Relaxed crystal structures

Li2MgSiO4 (P21/c), relaxed in r2SCAN:
{"group": "P2_1/c", "cell": {"a": 4.983, "b": 10.676, "c": 7.973, "beta": 128.15}, "sites": [["Li", "4e", 0.034, 0.0743, 0.2374], ["Li", "4e", 0.1887, 0.1621, 0.9969], ["Mg", "4e", 0.3089, 0.6652, 0.0005], ["Si", "4e", 0.4357, 0.0866, 0.749], ["O", "4e", 0.1054, 0.0902, 0.7472], ["O", "4e", 0.2456, 0.6605, 0.5391], ["O", "4e", 0.3292, 0.1593, 0.5337], ["O", "4e", 0.4565, 0.0579, 0.2489]]}

Cs2CaSiO4 (Pmn21), relaxed in r2SCAN:
{"group": "Pmn2_1", "cell": {"a": 6.196, "b": 6.234, "c": 8.266}, "sites": [["Cs", "2a", 0, 0.1524, 0], ["Cs", "2a", 0, 0.6722, 0.2573], ["Ca", "2a", 0, 0.6972, 0.7528], ["Si", "2a", 0, 0.2028, 0.5129], ["O", "2a", 0, 0.3575, 0.6741], ["O", "2a", 0, 0.9483, 0.565], ["O", "4b", 0.217, 0.2542, 0.4055]]}

Cs2CaSiO4 (Pmn21), relaxed in r2SCAN:
{"group": "Pmn2_1", "cell": {"a": 6.152, "b": 11.95, "c": 8.321}, "sites": [["Cs", "2a", 0, 0.0619, 0], ["Cs", "2a", 0, 0.3396, 0.1798], ["Cs", "2a", 0, 0.6201, 0.9662], ["Cs", "2a", 0, 0.8286, 0.2902], ["Ca", "2a", 0, 0.1343, 0.4989], ["Ca", "2a", 0, 0.5731, 0.4694], ["Si", "2a", 0, 0.3584, 0.724], ["Si", "2a", 0, 0.8503, 0.7194], ["O", "2a", 0, 0.2217, 0.7399], ["O", "2a", 0, 0.3894, 0.5313], ["O", "2a", 0, 0.7311, 0.6181], ["O", "2a", 0, 0.9565, 0.5933], ["O", "4b", 0.2184, 0.4115, 0.8089], ["O", "4b", 0.2176, 0.855, 0.834]]}

Cs2CaSiO4 (Cmc21), relaxed in r2SCAN:
{"group": "Cmc2_1", "cell": {"a": 6.059, "b": 13.677, "c": 7.972}, "sites": [["Cs", "4a", 0, 0.5758, 0.066], ["Cs", "4a", 0, 0.9256, 0.9034], ["Ca", "4a", 0, 0.2083, 0.8369], ["Si", "4a", 0, 0.3283, 0.1316], ["O", "4a", 0, 0.3644, 0.9335], ["O", "4a", 0, 0.2074, 0.1205], ["O", "8b", 0.2197, 0.3706, 0.2268]]}

Cs2MgSiO4 (Cmc21), relaxed in r2SCAN:
{"group": "Cmc2_1", "cell": {"a": 5.875, "b": 12.482, "c": 8.194}, "sites": [["Cs", "4a", 0, 0.5891, 0.066], ["Cs", "4a", 0, 0.9185, 0.9247], ["Mg", "4a", 0, 0.2081, 0.8449], ["Si", "4a", 0, 0.2974, 0.1297], ["O", "4a", 0, 0.3538, 0.947], ["O", "4a", 0, 0.1685, 0.0807], ["O", "8b", 0.2273, 0.331, 0.2318]]}

Rb2MgSiO4 (Cmc21), relaxed in r2SCAN:
{"group": "Cmc2_1", "cell": {"a": 5.744, "b": 11.994, "c": 7.836}, "sites": [["Rb", "4a", 0, 0.5855, 0.066], ["Rb", "4a", 0, 0.9253, 0.9204], ["Mg", "4a", 0, 0.2029, 0.843], ["Si", "4a", 0, 0.3087, 0.1278], ["O", "4a", 0, 0.3585, 0.9307], ["O", "4a", 0, 0.1726, 0.0929], ["O", "8b", 0.2303, 0.3515, 0.2295]]}

Rb2CaSiO4 (Pmn21), relaxed in PBEsol:
{"group": "Pmn2_1", "cell": {"a": 6.02, "b": 11.546, "c": 7.915}, "sites": [["Rb", "2a", 0, 0.0482, 0], ["Rb", "2a", 0, 0.3246, 0.1555], ["Rb", "2a", 0, 0.6229, 0.948], ["Rb", "2a", 0, 0.8161, 0.2867], ["Ca", "2a", 0, 0.1426, 0.4963], ["Ca", "2a", 0, 0.5545, 0.4611], ["Si", "2a", 0, 0.3576, 0.7162], ["Si", "2a", 0, 0.8467, 0.7018], ["O", "2a", 0, 0.2204, 0.7705], ["O", "2a", 0, 0.36, 0.5068], ["O", "2a", 0, 0.7197, 0.6026], ["O", "2a", 0, 0.9528, 0.5632], ["O", "4b", 0.2223, 0.4274, 0.7834], ["O", "4b", 0.2213, 0.854, 0.8225]]}

Cs2CaSiO4 (P21/m), relaxed in r2SCAN:
{"group": "P2_1/m", "cell": {"a": 5.966, "b": 6.079, "c": 8.253, "beta": 87.28}, "sites": [["Cs", "2e", 0.8505, 0.25, 0.2131], ["Cs", "2e", 0.3011, 0.25, 0.4949], ["Ca", "2e", 0.3613, 0.25, 0.9759], ["Si", "2e", 0.795, 0.25, 0.7707], ["O", "2e", 0.8026, 0.25, 0.5749], ["O", "2e", 1.0486, 0.25, 0.8407], ["O", "4f", 0.651, 0.036, 0.847]]}

Cs2BaSiO4 (P21/m), relaxed in r2SCAN:
{"group": "P2_1/m", "cell": {"a": 6.216, "b": 5.956, "c": 8.761, "beta": 88.42}, "sites": [["Cs", "2e", 0.8235, 0.25, 0.26], ["Cs", "2e", 0.3, 0.25, 0.4946], ["Ba", "2e", 0.2876, 0.25, 1.0002], ["Si", "2e", 0.7155, 0.25, 0.7684], ["O", "2e", 0.8159, 0.25, 0.5952], ["O", "2e", -0.1008, 0.25, 0.9007], ["O", "4f", 0.5563, 0.0294, 0.7988]]}

Cs2SrSiO4 (P21/m), relaxed in PBEsol:
{"group": "P2_1/m", "cell": {"a": 6.118, "b": 6.17, "c": 8.236, "beta": 86.69}, "sites": [["Cs", "2e", 0.8475, 0.25, 0.2206], ["Cs", "2e", 0.2985, 0.25, 0.4938], ["Sr", "2e", 0.3462, 0.25, 0.9754], ["Si", "2e", 0.7842, 0.25, 0.7557], ["O", "2e", 0.7979, 0.25, 0.5579], ["O", "2e", 0.0297, 0.25, 0.8292], ["O", "4f", 0.6419, 0.0368, 0.8298]]}

Cs2CaSiO4 (Pnma), relaxed in r2SCAN:
{"group": "Pnma", "cell": {"a": 16.718, "b": 6.078, "c": 5.97}, "sites": [["Cs", "4c", 0.1051, 0.25, 0.8304], ["Cs", "4c", 0.7442, 0.25, 0.2144], ["Ca", "4c", 0.9871, 0.25, 0.3504], ["Si", "4c", 0.8863, 0.25, 0.7693], ["O", "4c", 0.7899, 0.25, 0.7501], ["O", "4c", 0.9171, 0.25, 0.0319], ["O", "8d", 0.9261, 0.0357, 0.637]]}
